Relaxed structures from a DFT study of AlMeCl2 adsorbed on amorphous SiO2 with 4.1 OH per nm²

They can include metastable forms and reference structures, such as a clean host or a free molecule. Learned potentials proposed many of the starting structures, and made any amorphous part.

A slab (AlCCl2H15O60Si29), relaxed in r2SCAN+rVV10 with the first 34 atoms held:
108
Lattice="12.0481 0 0 -0.1842 12.0409 0 0 0 32" pbc="T T F"
H 6.495 8.504 5
H 1.397 2.37 5.221
H 5.891 4.253 5.189
H 11.44 11.547 5.236
O 0.269 11.591 5.618
O 0.771 2.226 5.933
O 8.161 3.645 6.092
H 10.633 4.226 6.212
Si 6.606 3.958 6.436
Si 6.571 8.685 6.449
Si 0.771 0.764 6.654
O 7.192 10.182 6.744
H 2.94 4.14 6.884
Si 9.444 3.98 7.027
O 5.941 2.668 7.147
O 7.549 7.546 7.092
O 5.076 8.57 7.086
O 2.237 0.405 7.21
O 6.488 5.182 7.481
O 9.145 0.083 7.704
O 11.695 0.874 7.784
O 9.067 5.368 7.81
O 3.884 10.753 7.875
O 9.703 2.679 7.951
Si 7.654 6.183 7.968
Si 7.948 10.878 8
Si 3.326 0.06 8.346
Si 10.2 1.178 8.301
Si 4.285 9.267 8.312
O 8.806 9.659 8.647
O 2.967 8.441 8.835
O 6.863 11.426 9.101
O 5.329 9.28 9.562
O 2.308 11.819 9.685
Si 3.012 4.297 8.33
O 3.012 5.892 8.46
O 4.473 1.164 8.661
Si 5.36 2.518 8.662
O 4.386 3.751 8.987
O 1.812 3.582 9.152
O 7.335 6.407 9.544
Si 2.844 7.02 9.574
O 6.534 2.636 9.794
O 10.344 1.083 9.901
Si 9.196 9.475 10.217
O 1.4 6.786 10.271
O 11.743 3.255 10.546
O 10.687 9.986 10.49
O 4.128 7.032 10.579
O 9.065 3.187 10.741
Si 1.31 3.306 10.672
O 8.998 7.964 10.729
Si 7.106 11.494 10.705
Si 10.466 2.352 10.911
Si 4.955 8.403 10.912
O 7.956 0.873 11.039
Si 7.633 2.45 10.964
Si 7.653 7.086 10.97
Si 2.008 0.279 11.142
O 8.178 10.369 11.102
O 1.964 1.912 11.221
O 0.326 11.79 11.351
O 6.405 8.001 11.479
O 1.692 4.574 11.633
Si 1.159 6.117 11.738
O 5.862 11.356 11.734
Si 11.445 10.559 11.796
O 3.985 9.264 11.867
O 7.92 6.074 12.205
O 11.685 6.157 12.304
O 0.259 9.314 12.342
O 2.746 11.605 12.271
O 10.699 1.818 12.406
O 7.186 2.797 12.494
O 1.952 7.156 12.715
O 10.386 11.201 12.864
Si 3.352 10.265 12.972
Si 1.153 8.428 13.376
Si 5.923 11.332 13.383
Si 10.353 0.661 13.479
H 8.038 10.658 13.677
O 8.77 0.893 13.807
Si 7.45 1.829 13.775
Si 8.148 6.553 13.753
O 6.223 0.806 13.939
Si 11.236 6.478 13.86
O 9.701 6.961 13.908
O 2.281 9.467 13.893
O 7.141 10.381 13.898
O 4.556 10.72 13.942
H 7.19 8.637 14.097
O 7.171 7.686 14.302
O 0.104 7.735 14.398
O 11.502 5.119 14.671
O 7.792 5.267 14.72
O 11.259 0.739 14.795
H 7.617 3.871 14.77
O 7.53 2.865 15.046
H 11.095 1.445 15.438
H 11.019 4.835 15.455
H 7.503 5.496 15.623
H 7.99 0.119 16.788
Al 8.017 2.66 16.844
Cl 10.165 3.04 16.768
H 6.417 0.736 17.294
C 7.495 0.886 17.391
Cl 7.095 4.423 17.653
H 7.757 0.688 18.433

A slab (AlCCl2H15O60Si29), relaxed in r2SCAN+rVV10 with the first 34 atoms held:
108
Lattice="12.0481 0 0 -0.1842 12.0409 0 0 0 32" pbc="T T F"
H 6.495 8.504 5
H 1.397 2.37 5.221
H 5.891 4.253 5.189
H 11.44 11.547 5.236
O 0.269 11.591 5.618
O 0.771 2.226 5.933
O 8.161 3.645 6.092
H 10.633 4.226 6.212
Si 6.606 3.958 6.436
Si 6.571 8.685 6.449
Si 0.771 0.764 6.654
O 7.192 10.182 6.744
H 2.94 4.14 6.884
Si 9.444 3.98 7.027
O 5.941 2.668 7.147
O 7.549 7.546 7.092
O 5.076 8.57 7.086
O 2.237 0.405 7.21
O 6.488 5.182 7.481
O 9.145 0.083 7.704
O 11.695 0.874 7.784
O 9.067 5.368 7.81
O 3.884 10.753 7.875
O 9.703 2.679 7.951
Si 7.654 6.183 7.968
Si 7.948 10.878 8
Si 3.326 0.06 8.346
Si 10.2 1.178 8.301
Si 4.285 9.267 8.312
O 8.806 9.659 8.647
O 2.967 8.441 8.835
O 6.863 11.426 9.101
O 5.329 9.28 9.562
O 2.308 11.819 9.685
Si 3.008 4.299 8.33
O 3.01 5.894 8.464
O 4.473 1.165 8.663
Si 5.358 2.52 8.662
O 4.376 3.748 8.987
O 1.8 3.597 9.153
O 7.309 6.421 9.533
Si 2.851 7.023 9.577
O 6.533 2.654 9.788
O 10.33 1.079 9.903
Si 9.213 9.466 10.209
O 1.409 6.788 10.286
O 11.73 3.258 10.548
O 10.711 9.958 10.479
O 4.134 7.037 10.583
Si 1.296 3.308 10.668
O 8.996 7.953 10.71
Si 7.116 11.47 10.714
O 9.056 3.171 10.768
Si 10.46 2.34 10.923
Si 4.956 8.413 10.918
Si 7.61 2.457 10.978
Si 7.645 7.09 10.959
Si 2.002 0.283 11.135
O 7.897 0.875 11.064
O 8.221 10.379 11.087
O 1.953 1.916 11.214
O 0.328 11.779 11.336
O 6.405 8.009 11.496
O 1.687 4.568 11.646
Si 1.178 6.118 11.75
Si 11.439 10.559 11.791
O 5.899 11.233 11.761
O 3.963 9.263 11.862
O 7.913 6.038 12.157
O 0.256 9.307 12.343
O 2.746 11.624 12.265
O 10.73 1.803 12.41
O 11.713 6.137 12.351
O 7.14 2.834 12.495
O 1.966 7.16 12.73
O 10.393 11.21 12.852
Si 3.352 10.286 12.962
Si 1.176 8.451 13.37
Si 5.936 11.293 13.407
Si 10.316 0.655 13.479
Si 8.232 6.447 13.705
O 9.693 7.156 13.731
O 8.751 0.983 13.782
Si 7.392 1.844 13.764
Si 11.196 6.606 13.838
O 6.189 0.795 13.877
O 2.283 9.492 13.894
O 4.536 10.728 13.947
O 7.151 10.371 13.969
H 7.063 8.322 14.145
O 7.117 7.382 14.373
O 0.143 7.76 14.421
O 8.348 5.065 14.594
O 11.191 0.735 14.82
O 11.079 5.335 14.846
H 7.576 10.7 14.773
H 7.638 3.792 14.881
H 9.243 4.929 14.967
O 7.356 2.825 15.099
H 11.823 4.927 15.29
H 10.902 1.342 15.519
Cl 7.678 0.194 16.826
Cl 9.924 2.923 16.828
Al 7.826 2.337 16.864
H 6.775 4.404 17.9
H 5.664 3.037 17.995
C 6.714 3.328 18.085
H 7.008 3.163 19.124

A slab (AlCCl2H15O60Si29), relaxed in r2SCAN+rVV10 with the first 34 atoms held:
108
Lattice="12.0481 0 0 -0.1842 12.0409 0 0 0 32" pbc="T T F"
H 6.495 8.504 5
H 1.397 2.37 5.221
H 5.891 4.253 5.189
H 11.44 11.547 5.236
O 0.269 11.591 5.618
O 0.771 2.226 5.933
O 8.161 3.645 6.092
H 10.633 4.226 6.212
Si 6.606 3.958 6.436
Si 6.571 8.685 6.449
Si 0.771 0.764 6.654
O 7.192 10.182 6.744
H 2.94 4.14 6.884
Si 9.444 3.98 7.027
O 5.941 2.668 7.147
O 7.549 7.546 7.092
O 5.076 8.57 7.086
O 2.237 0.405 7.21
O 6.488 5.182 7.481
O 9.145 0.083 7.704
O 11.695 0.874 7.784
O 9.067 5.368 7.81
O 3.884 10.753 7.875
O 9.703 2.679 7.951
Si 7.654 6.183 7.968
Si 7.948 10.878 8
Si 3.326 0.06 8.346
Si 10.2 1.178 8.301
Si 4.285 9.267 8.312
O 8.806 9.659 8.647
O 2.967 8.441 8.835
O 6.863 11.426 9.101
O 5.329 9.28 9.562
O 2.308 11.819 9.685
Si 3.01 4.297 8.33
O 3.006 5.893 8.462
O 4.472 1.165 8.662
Si 5.362 2.519 8.665
O 4.381 3.75 8.986
O 1.806 3.593 9.158
O 7.312 6.42 9.533
Si 2.849 7.022 9.575
O 6.53 2.642 9.802
O 10.34 1.084 9.902
Si 9.201 9.47 10.214
O 1.409 6.789 10.287
O 10.694 9.975 10.491
O 11.732 3.261 10.55
O 4.135 7.03 10.578
Si 1.299 3.307 10.673
O 8.993 7.957 10.714
Si 7.106 11.481 10.709
O 9.055 3.175 10.771
Si 10.46 2.345 10.922
Si 4.957 8.405 10.914
O 7.932 0.869 11.049
Si 7.616 2.446 10.988
Si 7.646 7.085 10.96
Si 2.011 0.28 11.141
O 8.196 10.372 11.098
O 1.955 1.914 11.219
O 0.335 11.778 11.355
O 6.403 8 11.494
O 1.686 4.57 11.648
O 5.873 11.293 11.739
Si 1.176 6.12 11.752
Si 11.441 10.559 11.799
O 3.963 9.258 11.853
O 7.918 6.031 12.153
O 11.708 6.149 12.347
O 0.253 9.303 12.342
O 2.761 11.622 12.268
O 10.728 1.807 12.409
O 7.154 2.793 12.513
O 1.965 7.16 12.732
O 10.39 11.205 12.869
Si 3.363 10.278 12.961
Si 1.177 8.451 13.371
Si 5.948 11.269 13.393
Si 10.34 0.665 13.49
Si 8.236 6.433 13.704
O 9.689 7.164 13.726
O 8.764 0.932 13.791
Si 7.411 1.814 13.794
Si 11.194 6.615 13.837
H 8.033 10.526 13.808
O 6.218 0.754 13.908
O 2.285 9.494 13.889
O 7.113 10.265 13.914
O 4.563 10.687 13.943
H 7.027 8.284 14.196
O 7.105 7.336 14.383
O 0.141 7.768 14.423
O 8.378 5.045 14.575
O 11.23 0.753 14.816
O 11.092 5.337 14.834
H 7.662 3.782 14.863
H 9.271 4.914 14.955
O 7.387 2.82 15.104
H 11.808 5.017 15.385
H 10.948 1.36 15.519
Cl 9.987 2.96 16.79
Al 7.867 2.427 16.901
Cl 7.655 0.315 16.964
H 6.926 4.631 17.753
H 5.765 3.328 18.006
C 6.827 3.581 18.042
H 7.143 3.504 19.085

A slab (H12O60Si29), relaxed in r2SCAN+rVV10 with the first 34 atoms held:
101
Lattice="12.0481 0 0 -0.1842 12.0409 0 0 0 28" pbc="T T F"
H 6.495 8.504 5
H 1.397 2.37 5.221
H 5.891 4.253 5.189
H 11.44 11.547 5.236
O 0.269 11.591 5.618
O 0.771 2.226 5.933
O 8.161 3.645 6.092
H 10.633 4.226 6.212
Si 6.606 3.958 6.436
Si 6.571 8.685 6.449
Si 0.771 0.764 6.654
O 7.192 10.182 6.744
H 2.94 4.14 6.884
Si 9.444 3.98 7.027
O 5.941 2.668 7.147
O 7.549 7.546 7.092
O 5.076 8.57 7.086
O 2.237 0.405 7.21
O 6.488 5.182 7.481
O 9.145 0.083 7.704
O 11.695 0.874 7.784
O 9.067 5.368 7.81
O 3.884 10.753 7.875
O 9.703 2.679 7.951
Si 7.654 6.183 7.968
Si 7.948 10.878 8
Si 3.326 0.06 8.346
Si 10.2 1.178 8.301
Si 4.285 9.267 8.312
O 8.806 9.659 8.647
O 2.967 8.441 8.835
O 6.863 11.426 9.101
O 5.329 9.28 9.562
O 2.308 11.819 9.685
Si 3.014 4.297 8.33
O 3.007 5.893 8.466
O 4.471 1.166 8.661
Si 5.363 2.518 8.666
O 4.386 3.751 8.985
O 1.811 3.587 9.155
O 7.329 6.398 9.546
Si 2.843 7.022 9.578
O 6.532 2.635 9.8
O 10.361 1.095 9.9
Si 9.194 9.473 10.217
O 1.403 6.788 10.288
O 10.687 9.975 10.499
O 11.737 3.28 10.551
O 4.127 7.036 10.584
O 9.059 3.195 10.746
Si 1.305 3.312 10.672
O 8.995 7.958 10.714
Si 7.114 11.502 10.705
Si 10.461 2.367 10.906
Si 4.956 8.407 10.912
O 7.984 0.875 11.006
Si 7.629 2.446 10.98
Si 7.651 7.084 10.967
Si 2.007 0.28 11.14
O 8.177 10.365 11.102
O 1.948 1.913 11.22
O 0.331 11.776 11.356
O 6.405 8.002 11.479
O 1.7 4.572 11.644
O 5.874 11.379 11.74
Si 1.179 6.118 11.757
Si 11.448 10.55 11.803
O 3.989 9.274 11.862
O 7.92 6.093 12.223
O 0.266 9.302 12.349
O 2.755 11.622 12.27
O 10.71 1.827 12.4
O 11.716 6.146 12.357
O 7.176 2.775 12.499
O 1.981 7.162 12.723
O 10.396 11.193 12.876
Si 3.371 10.286 12.966
Si 1.188 8.44 13.377
Si 5.938 11.358 13.391
Si 10.329 0.662 13.453
Si 8.201 6.651 13.734
O 9.713 7.234 13.737
H 8.036 10.653 13.706
O 8.754 0.869 13.761
Si 7.451 1.863 13.839
Si 11.191 6.596 13.851
O 2.3 9.488 13.892
O 7.134 10.369 13.897
O 4.568 10.731 13.94
O 6.23 0.811 13.97
H 7.114 8.644 14.108
O 7.141 7.691 14.321
O 0.158 7.748 14.424
O 11.255 0.764 14.771
O 11.175 5.304 14.826
O 8.133 5.393 14.806
H 7.732 3.753 14.923
O 7.553 2.815 15.118
H 11.328 1.606 15.224
H 10.311 5.067 15.18
H 7.661 5.669 15.6
